Relaxed structures: F-43m HoAuSn(110) on P-4m2 AlGaAs2(112) [zincblende (110)]

3 cells of HoAuSn(110) on 2 of AlGaAs2(112), with [1-1-2] along [11-1]; the film is strained by −1.5% and −1.7% in the plane and +1.5% along its normal. The learned potential PET-MAD placed the film on the substrate, for up to three pairs of terminations. DFT then relaxed up to 6 Å on each side of the interface, with the rest of the substrate held and the rest of the film rigid, and the same atoms of each slab alone.

The interface (22 Al, 44 As, 30 Au, 22 Ga, 30 Ho and 30 Sn atoms), relaxed in r2SCAN+rVV10:
178
Lattice="0 8.0066 0 -11.3021 0 0 0 0 57.6" pbc="T T F"
As -7.258 1.961 6.672
As -1.607 1.961 6.672
As -7.23 5.956 6.681
As -1.579 5.956 6.681
Al -6.07 7.971 7.346
Al -0.419 7.971 7.346
Ga -6.07 3.949 7.357
Ga -0.419 3.949 7.357
Ga -8.463 1.949 8.83
Ga -2.812 1.949 8.83
Al -8.463 5.964 8.805
Al -2.811 5.964 8.805
As -9.878 3.96 8.93
As -4.227 3.96 8.93
As -9.885 7.957 8.916
As -4.234 7.957 8.916
As -7.082 1.963 10.897
As -1.431 1.963 10.897
Al -5.661 3.962 10.925
Al -0.01 3.962 10.925
As -7.097 5.951 10.878
As -1.446 5.951 10.878
Ga -5.672 7.954 10.923
Ga -0.021 7.954 10.923
Al -8.477 1.95 12.906
Al -2.825 1.95 12.906
As -9.889 3.95 12.904
As -4.238 3.95 12.904
Ga -8.477 5.953 12.906
Ga -2.825 5.953 12.906
As -9.889 7.957 12.908
As -4.238 7.957 12.908
As -7.064 1.955 14.905
As -1.413 1.955 14.905
Ga -5.651 3.959 14.908
Ga 0 3.959 14.908
As -7.064 5.963 14.91
As -1.413 5.963 14.91
Al -5.651 7.962 14.908
Al 0 7.962 14.908
Ga -8.477 1.965 16.909
Ga -2.825 1.965 16.909
As -9.889 3.969 16.911
As -4.238 3.969 16.911
Al -8.477 5.968 16.909
Al -2.825 5.968 16.909
As -9.889 7.968 16.907
As -4.238 7.968 16.907
As -7.064 1.974 18.913
As -1.413 1.974 18.913
Al -5.651 3.974 18.911
Al 0 3.974 18.911
As -7.064 5.973 18.909
As -1.413 5.973 18.909
Ga -5.651 7.977 18.911
Ga 0 7.977 18.911
Al -8.477 1.98 20.912
Al -2.825 1.98 20.912
As -9.889 3.979 20.91
As -4.238 3.979 20.91
Ga -8.477 5.983 20.912
Ga -2.825 5.983 20.912
As -9.889 7.987 20.915
As -4.238 7.987 20.915
Al -5.615 -0.001 22.935
As -7.071 1.97 22.905
As -1.355 1.991 22.882
Ga -5.625 3.954 22.948
Ga -0.008 4.034 22.9
As -7 5.984 22.906
Al -0.069 7.914 22.865
As -1.52 5.952 22.969
Ga -8.652 1.901 24.775
As -9.938 7.847 24.793
As -4.12 0.068 24.918
Ga -2.658 2.029 24.926
As -9.88 4.024 24.868
Al -8.392 5.958 24.904
Al -2.909 5.952 25.036
As -4.252 3.878 25.051
Ga -5.616 0.296 26.791
As -6.745 5.995 26.767
As -7.601 1.771 26.893
As -1.202 2.059 26.95
Al -5.966 3.6 26.851
Al -11.063 4.145 27.012
Ga -11.009 7.872 26.984
As -1.496 5.95 27.058
Ho -3.36 4.568 29.044
Ho -7.415 7.489 29.032
Sn -5.13 1.76 29.146
Ho -10.841 1.941 29.228
Sn -9.232 4.616 29.201
Au -6.338 4.622 29.179
Au -2.427 1.891 29.297
Au -10.147 7.232 29.318
Sn -1.588 7.281 29.469
Ho -7.238 3.257 31.515
Sn -5.4 5.896 31.508
Sn -9.148 0.543 31.62
Au -6.333 0.549 31.553
Ho -3.49 0.542 31.631
Au -10.053 3.216 31.631
Sn -1.583 3.187 31.598
Au -2.608 5.798 31.568
Ho -11.031 5.853 31.657
Ho -11.016 1.892 33.957
Sn -5.384 1.863 33.956
Au -2.556 1.869 33.957
Sn -9.151 4.532 33.956
Au -6.324 4.538 33.957
Ho -3.481 4.561 33.957
Au -10.091 7.207 33.957
Ho -7.249 7.229 33.957
Sn -1.616 7.201 33.956
Sn -9.151 0.529 36.338
Au -6.324 0.535 36.339
Ho -3.481 0.557 36.338
Au -10.091 3.204 36.339
Ho -7.249 3.226 36.338
Sn -1.616 3.198 36.338
Ho -11.016 5.895 36.338
Sn -5.384 5.867 36.338
Au -2.556 5.872 36.339
Ho -11.016 1.892 38.719
Sn -5.384 1.863 38.719
Au -2.556 1.869 38.72
Sn -9.151 4.532 38.719
Au -6.324 4.538 38.72
Ho -3.481 4.561 38.719
Au -10.091 7.207 38.72
Ho -7.249 7.229 38.719
Sn -1.616 7.201 38.719
Sn -9.151 0.529 41.1
Au -6.324 0.535 41.101
Ho -3.481 0.557 41.101
Au -10.091 3.204 41.101
Ho -7.249 3.226 41.101
Sn -1.616 3.198 41.1
Ho -11.016 5.895 41.101
Sn -5.384 5.867 41.1
Au -2.556 5.872 41.101
Ho -11.016 1.892 43.482
Sn -5.384 1.863 43.482
Au -2.556 1.869 43.483
Sn -9.151 4.532 43.482
Au -6.324 4.538 43.483
Ho -3.481 4.561 43.482
Au -10.091 7.207 43.483
Ho -7.249 7.229 43.482
Sn -1.616 7.201 43.482
Sn -9.151 0.529 45.863
Au -6.324 0.535 45.864
Ho -3.481 0.557 45.863
Au -10.091 3.204 45.864
Ho -7.249 3.226 45.863
Sn -1.616 3.198 45.863
Ho -11.016 5.895 45.863
Sn -5.384 5.867 45.863
Au -2.556 5.872 45.864
Ho -11 1.914 48.289
Sn -5.368 1.888 48.274
Au -2.541 1.891 48.261
Sn -9.135 4.557 48.274
Au -6.309 4.56 48.261
Ho -3.465 4.583 48.289
Au -10.076 7.229 48.261
Sn -1.601 7.226 48.274
Ho -7.233 7.252 48.289
Ho -3.477 0.567 50.645
Ho -7.244 3.236 50.645
Ho -11.011 5.904 50.645
Au -6.402 0.422 50.679
Au -10.169 3.091 50.679
Au -2.634 5.76 50.679
Sn -9.188 0.478 50.859
Sn -1.654 3.147 50.859
Sn -5.421 5.816 50.859

The strained slab of F-43m HoAuSn(110) alone (30 Au, 30 Ho and 30 Sn atoms), relaxed in r2SCAN+rVV10:
90
Lattice="0 8.0066 0 -11.3021 0 0 0 0 35.84" pbc="T T F"
Sn -5.424 1.762 7.004
Sn -9.192 4.431 7.003
Sn -1.658 7.102 7.005
Ho -11.018 1.841 7.26
Au -2.6 1.758 7.311
Au -6.369 4.423 7.308
Ho -3.483 4.511 7.259
Au -10.136 7.093 7.309
Ho -7.251 7.178 7.261
Sn -9.122 0.528 9.578
Au -6.311 0.508 9.589
Ho -3.459 0.539 9.592
Au -10.078 3.178 9.589
Ho -7.226 3.208 9.592
Sn -1.587 3.197 9.579
Au -2.544 5.846 9.589
Ho -10.993 5.877 9.592
Sn -5.354 5.866 9.578
Sn -5.364 1.85 11.967
Ho -10.996 1.878 11.967
Au -2.536 1.855 11.968
Sn -9.131 4.518 11.967
Au -6.303 4.524 11.968
Ho -3.461 4.547 11.967
Au -10.071 7.193 11.968
Ho -7.228 7.216 11.967
Sn -1.596 7.187 11.967
Sn -9.131 0.515 14.348
Au -6.303 0.521 14.349
Ho -3.461 0.544 14.348
Au -10.071 3.19 14.349
Ho -7.228 3.212 14.348
Sn -1.596 3.184 14.348
Ho -10.996 5.881 14.348
Sn -5.364 5.853 14.348
Au -2.536 5.859 14.349
Sn -5.364 1.85 16.729
Ho -10.996 1.878 16.73
Au -2.536 1.855 16.73
Sn -9.131 4.518 16.729
Au -6.303 4.524 16.73
Ho -3.461 4.547 16.73
Au -10.071 7.193 16.73
Ho -7.228 7.216 16.73
Sn -1.596 7.187 16.729
Sn -9.131 0.515 19.111
Au -6.303 0.521 19.112
Ho -3.461 0.544 19.111
Au -10.071 3.19 19.112
Ho -7.228 3.212 19.111
Sn -1.596 3.184 19.111
Ho -10.996 5.881 19.111
Sn -5.364 5.853 19.111
Au -2.536 5.859 19.112
Sn -5.364 1.85 21.492
Ho -10.996 1.878 21.492
Au -2.536 1.855 21.493
Sn -9.131 4.518 21.492
Au -6.303 4.524 21.493
Ho -3.461 4.547 21.492
Au -10.071 7.193 21.493
Ho -7.228 7.216 21.492
Sn -1.596 7.187 21.492
Sn -9.131 0.515 23.873
Au -6.303 0.521 23.874
Ho -3.461 0.544 23.874
Au -10.071 3.19 23.874
Ho -7.228 3.212 23.874
Sn -1.596 3.184 23.873
Ho -10.996 5.881 23.874
Sn -5.364 5.853 23.873
Au -2.536 5.859 23.874
Ho -10.98 1.9 26.3
Sn -5.348 1.874 26.284
Au -2.521 1.877 26.271
Sn -9.115 4.543 26.284
Au -6.288 4.546 26.271
Ho -3.445 4.569 26.3
Au -10.056 7.215 26.271
Ho -7.213 7.238 26.3
Sn -1.581 7.212 26.284
Au -6.381 0.408 28.69
Ho -3.457 0.553 28.656
Au -10.149 3.077 28.69
Ho -7.224 3.222 28.656
Au -2.614 5.746 28.69
Ho -10.991 5.891 28.656
Sn -9.168 0.465 28.87
Sn -1.634 3.134 28.87
Sn -5.401 5.802 28.87
